Relaxed crystal structures

LiScZrO4 (Pmc21), relaxed in r2SCAN:
{"group": "Pmc2_1", "cell": {"a": 3.181, "b": 5.136, "c": 10.197}, "sites": [["Li", "2a", 0, 0.6961, 0.455], ["Zr", "2a", 0, 0.7475, 0.133], ["Sc", "2b", 0.5, 0.7563, 0.8506], ["O", "2a", 0, 0.4858, 0.2877], ["O", "2a", 0, 0.9406, 0.9498], ["O", "2b", 0.5, 0.0377, 0.7047], ["O", "2b", 0.5, 0.5374, 0.0347]]}

LiYZrO4 (Pmc21), relaxed in r2SCAN:
{"group": "Pmc2_1", "cell": {"a": 3.296, "b": 5.325, "c": 10.42}, "sites": [["Li", "2a", 0, 0.7107, 0.455], ["Zr", "2a", 0, 0.7478, 0.1275], ["Y", "2b", 0.5, 0.7454, 0.8396], ["O", "2a", 0, 0.5195, 0.2886], ["O", "2a", 0, 0.9344, 0.95], ["O", "2b", 0.5, 0.0455, 0.6927], ["O", "2b", 0.5, 0.5349, 0.0404]]}

LiYZrO4 (Pmc21), relaxed in r2SCAN:
{"group": "Pmc2_1", "cell": {"a": 3.308, "b": 5.727, "c": 8.481}, "sites": [["Li", "2a", 0, 0.6856, 0], ["Y", "2b", 0.5, 0.865, 0.3301], ["Zr", "2b", 0.5, 0.6402, 0.6916], ["O", "2b", 0.5, 1.0489, 0.0791], ["O", "2b", 0.5, 0.4839, 0.9666], ["O", "2a", 0, 0.1591, 0.3077], ["O", "2a", 0, 0.3817, 0.7173]]}

LiScZrO4 (Pmn21), relaxed in r2SCAN:
{"group": "Pmn2_1", "cell": {"a": 3.181, "b": 10.236, "c": 5.13}, "sites": [["Li", "2a", 0, 0.2087, 0.945], ["Sc", "2a", 0, 0.8976, 0.9952], ["Zr", "2a", 0, 0.3845, 0.505], ["O", "2a", 0, 0.048, 0.7374], ["O", "2a", 0, 0.7083, 0.2135], ["O", "2a", 0, 0.5299, 0.8058], ["O", "2a", 0, 0.2099, 0.3081]]}

LiScTiO4 (Pmc21), relaxed in r2SCAN:
{"group": "Pmc2_1", "cell": {"a": 3.031, "b": 5.084, "c": 9.735}, "sites": [["Li", "2a", 0, 0.7005, 0.455], ["Ti", "2a", 0, 0.7437, 0.1222], ["Sc", "2b", 0.5, 0.7523, 0.837], ["O", "2a", 0, 0.4996, 0.273], ["O", "2a", 0, 0.9335, 0.9471], ["O", "2b", 0.5, 0.0552, 0.692], ["O", "2b", 0.5, 0.5346, 0.0299]]}

LiScZrO4 (P21), relaxed in r2SCAN:
{"group": "P2_1", "cell": {"a": 5.148, "b": 10.204, "c": 6.349, "beta": 90.08}, "sites": [["Li", "2a", 0.691, 0.4527, 0.0072], ["Li", "2a", 0.6919, 0.455, 0.4906], ["Zr", "2a", 0.7473, 0.128, 0.0024], ["Sc", "2a", 0.7459, 0.1275, 0.4992], ["Zr", "2a", 0.7594, 0.8432, 0.2557], ["Sc", "2a", 0.7616, 0.8462, 0.7484], ["O", "2a", 0.481, 0.2828, -0.002], ["O", "2a", 0.4804, 0.2833, 0.5011], ["O", "2a", 0.9461, 0.9444, 0.0037], ["O", "2a", 0.9441, 0.9436, 0.4976], ["O", "2a", 0.0366, 0.6996, 0.2483], ["O", "2a", 0.0424, 0.7022, 0.7516], ["O", "2a", 0.5398, 0.0263, 0.2464], ["O", "2a", 0.54, 0.0279, 0.7538]]}

LiScZrO4 (Pnma), relaxed in r2SCAN:
{"group": "Pnma", "cell": {"a": 9.502, "b": 3.224, "c": 11.027}, "sites": [["Li", "4c", 0.7533, 0.75, 0.6503], ["Zr", "4c", 0.4052, 0.25, 0.1069], ["Sc", "4c", 0.4444, 0.25, 0.6135], ["O", "4c", 0.203, 0.25, 0.1646], ["O", "4c", 0.1159, 0.25, 0.4794], ["O", "4c", 0.5311, 0.25, 0.7896], ["O", "4c", 0.4241, 0.25, 0.4255]]}
